Relaxed surfaces of Ca3MoO6 (R-3)

Miller indices refer to the conventional cell with roughly a = 9.5 Å, c = 11.1 Å. A slab's termination, or an adsorbate's site, needn't be the most stable one. Unless it was free, the lattice is the bulk crystal's, which may come from another functional.

A (11-20) slab (18 Ca, 6 Mo and 36 O atoms), relaxed in r2SCAN with the first 23 atoms held:
60
Lattice="6.5128 0 0 -0.3887 9.0636 0 0 0 28.973" pbc="T T F"
O 2.459 8.068 12.116
O 5.86 3.471 12.183
Ca 3.538 3.708 12.261
O 2.786 1.589 12.728
O 5.94 6.158 12.766
Ca 0.362 1.453 12.853
O 5.087 0.034 13.107
O 1.633 4.668 13.137
Mo 3.256 0 13.72
Mo -0.194 4.532 13.72
O 4.491 4.396 14.303
O 1.037 9.03 14.332
Ca 5.762 7.611 14.587
O 0.184 2.906 14.673
O 3.338 7.475 14.711
Ca 2.587 5.355 15.179
O 3.665 0.995 15.323
O 0.264 5.593 15.256
Ca 4.781 2.868 16.045
Ca 1.537 1.664 16.068
O 2.654 3.537 16.79
O 5.665 8.003 16.857
Ca 3.343 8.24 16.934
O 5.64 7.866 7.49
Ca 3.407 8 7.744
O 2.567 5.893 7.945
O 6.123 1.514 8.055
Ca 0.207 5.975 8.21
O 1.486 8.981 8.44
O 4.847 4.656 8.514
Mo -0.315 9.059 8.831
Mo 3.174 4.713 9.262
O 1.305 4.399 9.588
O 4.254 8.856 9.565
Ca 5.978 2.959 9.809
O 3.514 2.997 9.984
O -0.022 7.291 9.967
Ca 2.765 0.784 10.45
O 0.448 0.966 10.534
O 3.465 5.658 10.756
Ca 4.703 7.57 11.348
Ca 1.272 6.268 11.444
O 6.163 1.664 17.425
O 2.531 6.104 17.431
Ca 0.156 5.961 17.522
O 4.927 4.489 17.745
O 1.83 0.154 17.835
Mo 0.006 0.039 18.382
Mo 3.1 4.471 18.427
O 4.282 9.009 18.916
O 1.256 4.478 19.136
Ca 5.932 3.043 19.226
O 3.559 2.951 19.407
O -0.037 7.432 19.365
O 3.655 5.635 19.836
Ca 2.704 0.848 19.899
O 0.381 1.063 19.918
Ca 1.638 6.422 20.435
Ca 4.562 7.542 20.594
O 2.619 8.158 21.206

A (21-34) slab (36 Ca, 12 Mo and 72 O atoms), relaxed in r2SCAN:
120
Lattice="6.5128 0 0 0.3887 20.7751 0 0 0 26.1607" pbc="T T F"
O 4.453 10.273 7.644
O 5.809 12.417 7.609
O 1.672 20.439 7.597
Ca 4.582 2.851 7.732
Ca 0.322 6.571 7.709
O 2.389 6.887 7.898
Ca 3.457 12.396 7.912
O 2.536 2.056 7.987
O 6.676 8.916 7.97
O 6.403 16.771 8.038
O 4.638 0.668 8.076
O 6.256 4.39 8.077
Ca 2.58 9.024 8.16
Mo 6.163 10.713 8.208
O 1.518 11.149 8.199
O 3.558 14.608 8.173
Ca 6.025 14.702 8.326
Ca 1.577 18.043 8.343
Mo 2.806 0.202 8.395
O 3.735 19.227 8.568
Ca 6.345 0.32 9.484
Ca 4.958 17.554 9.474
O 4.165 4.031 9.663
O 5.593 6.369 9.676
O 1.267 14.217 9.742
Ca 3.228 6.193 9.795
O 2.735 16.663 9.799
Mo 6.018 4.496 9.947
O 5.975 10.744 9.998
Mo 3.101 14.835 9.966
O 2.228 0.49 10.094
O 6.431 2.618 10.13
O 3.487 12.821 10.13
O 6.833 18.893 10.137
Ca 2.255 2.851 10.164
O 3.341 8.551 10.246
O 1.324 4.951 10.339
O 4.923 15.212 10.359
Ca 5.699 8.446 10.493
Ca 1.4 12.047 10.566
O 4.579 18.521 11.642
O 5.505 0.102 11.651
Ca 4.559 11.546 11.657
Ca 6.726 14.935 11.741
O 1.016 8.12 11.795
O 5.699 4.611 11.863
O 2.445 10.543 11.903
O 2.611 14.984 11.878
Mo 6.388 19.016 11.978
Ca 3.622 20.64 12.039
Mo 2.853 8.658 12.115
Ca 2.643 17.33 12.132
O 3.164 2.258 12.211
Ca 5.558 2.317 12.322
O 3.257 6.794 12.264
O 6.504 12.662 12.291
O 6.814 17.182 12.308
O 4.693 9.174 12.437
O 1.693 19.457 12.449
Ca 1.127 5.808 12.531
Ca 4.414 5.333 13.63
O 0.848 1.967 13.723
O 4.237 12.458 13.712
Ca 6.495 8.823 13.839
O 2.284 4.347 13.897
O 2.377 8.883 13.95
O 5.628 14.733 13.853
O 5.939 19.253 13.87
Mo 2.688 2.482 14.045
Ca 3.287 14.586 14.029
Ca 2.308 11.275 14.122
Mo 6.054 12.9 14.183
O 3.096 0.597 14.258
O 6.355 6.529 14.298
O 3.318 16.932 14.283
O 4.525 3.021 14.366
Ca 5.716 16.981 14.419
O 6.549 11.039 14.51
O 1.35 13.394 14.519
Ca 1.371 20.369 14.504
Ca 4.53 19.868 15.595
Ca 6.354 2.694 15.668
O 4.217 6.189 15.821
O 1.007 16.704 15.802
O 2.2 2.59 15.915
Ca 3.286 8.29 15.997
O 5.623 8.523 16.031
O 5.609 13.023 16.024
O 2.442 19.095 16.03
O 3.313 10.65 16.067
O 6.079 0.396 16.163
Mo 6.036 6.644 16.214
Mo 2.829 17.08 16.194
Ca 2.313 4.947 16.365
O 3.195 15.253 16.361
O 4.662 17.699 16.419
O 6.461 4.772 16.485
O 1.376 7.11 16.498
Ca 5.709 10.82 16.677
Ca 0.971 14.362 16.687
O 2.195 12.688 17.593
Mo 2.735 10.938 17.766
Ca 4.353 13.873 17.818
Ca 6.417 17.213 17.835
Mo 5.891 0.428 17.953
Ca 2.961 2.117 18.001
O 2.371 17.308 17.988
O 4.412 20.766 17.962
O 5.797 6.751 18.083
O 0.903 10.472 18.085
O 6.04 15.145 18.123
O 5.377 2.224 18.19
O 3.005 9.085 18.173
Ca 2.473 19.519 18.248
O 3.152 4.254 18.263
Ca 0.959 8.289 18.428
O 1.088 0.867 18.517
Ca 5.219 4.57 18.452
O 4.258 11.476 18.563
O 6.633 19.499 18.551

A (11-20) slab (18 Ca, 6 Mo and 36 O atoms), relaxed in r2SCAN with the first 20 atoms held:
60
Lattice="6.5128 0 0 -0.3887 9.0636 0 0 0 28.3183" pbc="T T F"
Ca 1.537 1.664 12.206
Ca 4.781 2.868 12.183
O 2.654 3.537 12.928
O 5.665 8.003 12.995
Ca 3.343 8.24 13.073
O 2.592 6.121 13.54
O 6.135 1.626 13.578
Ca 0.168 5.985 13.665
O 1.827 0.136 13.948
O 4.893 4.566 13.919
Mo 0 0 14.531
Mo 3.062 4.532 14.531
O 1.231 4.498 15.144
O 4.297 8.927 15.114
Ca 5.956 3.079 15.398
O 3.532 2.943 15.523
O -0.011 7.438 15.485
Ca 2.781 0.824 15.99
O 0.459 1.061 16.068
O 3.47 5.527 16.135
Ca 1.238 6.143 7.649
Ca 4.494 7.517 7.658
O 5.83 3.461 8.272
O 2.459 7.777 8.288
O 2.67 1.399 8.635
Ca 3.577 3.39 8.604
O 5.878 6.195 8.775
Ca 0.366 1.491 8.932
O 5.093 0.072 9.078
O 1.678 4.582 9.133
Mo 6.307 4.477 9.813
Mo 2.78 9.043 9.806
O 4.481 4.35 10.407
O 0.997 9.027 10.396
O 0.197 2.865 10.733
O 3.354 7.508 10.79
Ca 5.732 7.624 10.756
O 3.65 1.057 11.256
O 0.288 5.597 11.25
Ca 2.607 5.34 11.38
Ca 4.582 7.404 16.931
Ca 1.323 6.225 16.985
O 2.493 8.099 17.464
O 5.853 3.519 17.688
Ca 3.527 3.677 17.836
O 2.712 1.583 18.133
O 5.962 6.248 18.26
Ca 0.371 1.494 18.439
O 5.083 0.062 18.518
O 1.66 4.733 18.642
Mo 3.237 0.116 19.361
Mo 6.241 4.487 19.396
O 1.053 8.887 19.7
O 4.449 4.551 19.781
Ca 5.715 7.616 20.042
O 3.405 7.533 20.15
O 0.254 2.998 20.165
Ca 2.532 5.545 20.507
O 3.727 1.18 20.615
O 0.276 5.695 20.717

A (01-12) slab (18 Ca, 6 Mo and 36 O atoms), relaxed in r2SCAN:
60
Lattice="6.5128 0 0 0 9.3468 0 0 0 27.412" pbc="T T F"
O 3.405 3.644 7.631
O 6.408 8.33 7.59
Ca 4.616 7.031 7.825
Ca 5.706 3.682 7.904
O 5.619 1.543 8.092
O 2.548 6.238 8.177
Ca 3.392 1.513 8.553
Mo 6.19 0.025 9.041
O 4.229 8.785 9.027
O 1.033 4.037 9.104
Mo 2.814 4.669 9.109
O 4.809 5.27 9.159
O 1.452 0.614 9.266
Ca 2.361 7.895 10.016
O 3.277 3.079 10.202
O 0.059 7.825 10.209
Ca 6.495 5.571 10.662
O 2.427 5.653 10.734
O 5.736 0.975 10.757
Ca 1.132 2.305 10.901
Ca 4.408 2.34 12.05
O 6.304 3.734 12.07
O 3.133 8.359 12.109
Ca 5.565 8.519 12.195
O 2.274 1.614 12.724
O 5.473 6.222 12.658
Ca 3.154 6.131 12.873
O 4.104 4.095 13.581
Mo 2.673 0 13.706
Mo 5.93 4.673 13.706
O 0.844 8.749 13.661
O 4.503 0.598 13.751
O 1.242 5.252 13.831
Ca 2.193 3.216 14.539
O 3.073 7.733 14.688
O 6.387 3.125 14.754
Ca 6.294 0.827 15.217
O 2.214 0.988 15.303
O 5.555 5.613 15.342
Ca 0.939 7.007 15.362
Ca 4.215 7.042 16.511
O 2.919 3.694 16.678
Ca 5.365 3.776 16.75
O 6.124 8.372 16.655
O 5.287 1.522 17.203
O 2.069 6.268 17.21
Ca 2.986 1.452 17.396
O 3.895 8.732 18.146
O 0.538 4.077 18.253
Mo 2.532 4.678 18.303
O 4.314 5.31 18.308
O 1.118 0.561 18.385
Mo 5.67 9.322 18.371
Ca 1.955 7.834 18.859
O 2.799 3.109 19.235
O 6.241 7.804 19.32
Ca 6.153 5.665 19.508
Ca 0.73 2.316 19.587
O 5.452 1.017 19.822
O 1.942 5.703 19.781

A (12-32) slab (24 Ca, 8 Mo and 48 O atoms), relaxed in r2SCAN:
80
Lattice="9.072 0 0 -0.2791 11.3887 0 0 0 26.702" pbc="T T F"
O 4.037 2.715 7.503
Ca 3.57 0.588 8.022
O 2.769 9.715 8.327
O 8.348 2.267 8.577
Ca 7.023 3.908 8.595
O 4.991 4.972 8.77
O 2.303 4.366 9.004
O 4.973 10.786 8.956
Mo 3.95 3.51 9.111
Ca 7.064 0.731 9.389
Ca 1.326 6.237 9.537
O 5.519 8.233 9.508
Mo 4.023 9.281 9.536
O 2.863 1.794 9.705
O 5.578 2.503 9.653
Ca 0.81 2.907 9.952
O 8.429 4.984 10.033
O 3.001 7.652 9.984
O 8.242 10.559 10.288
Ca 7.559 8.419 10.615
Ca 4.735 6.253 10.703
O 3.996 4.083 11.133
O 3.657 9.948 11.21
O 0.274 7.092 11.313
Ca 2.504 0.41 11.407
O 0.456 1.367 11.645
O 6.877 0.717 11.748
O 6.778 6.539 11.696
Ca 5.508 2.585 11.915
Mo 8.327 5.407 11.915
Ca 2.074 8.295 12.043
Mo 8.24 11.181 12.052
O 0.886 4.503 12.215
O 7.36 3.903 12.442
O 0.835 10.24 12.373
O 7.189 9.586 12.52
O 3.683 6.747 12.788
O 3.93 1.07 12.948
Ca 5.182 10.717 12.926
Ca 3.019 4.484 13.126
Ca 0.122 2.597 13.576
O 8.283 6.011 13.754
Ca 6.752 7.753 13.776
O 8.529 0.335 13.914
O 4.745 8.884 14.182
O 4.853 3.179 14.26
O 2.027 8.23 14.328
O 2.255 2.578 14.487
Mo 3.693 7.289 14.65
Ca 0.788 10.175 14.659
Mo 3.886 1.675 14.787
Ca 6.705 4.496 14.787
O 5.435 0.542 15.006
O 5.336 6.364 14.953
O 2.684 5.714 15.057
Ca 0.637 6.672 15.295
O 2.588 11.378 15.389
O 8.277 8.522 15.492
O 8.217 2.998 15.569
Ca 7.478 0.828 15.998
Ca 4.375 10.051 16.087
O 3.692 7.911 16.414
O 3.784 2.097 16.669
O -0.14 10.818 16.718
Ca 2.33 4.174 16.75
O 6.635 4.578 17.049
O 0.277 5.287 16.997
Ca 1.815 0.845 17.165
Mo 7.911 9.189 17.166
O 6.415 10.237 17.194
Ca 5.149 6.35 17.313
Mo 8.263 3.571 17.591
O 0.838 2.715 17.698
O 6.96 7.683 17.746
O 7.221 2.109 17.932
Ca 5.189 3.174 18.107
O 3.865 4.814 18.125
O 0.093 8.755 18.375
Ca 8.642 6.493 18.68
O 8.176 4.367 19.199
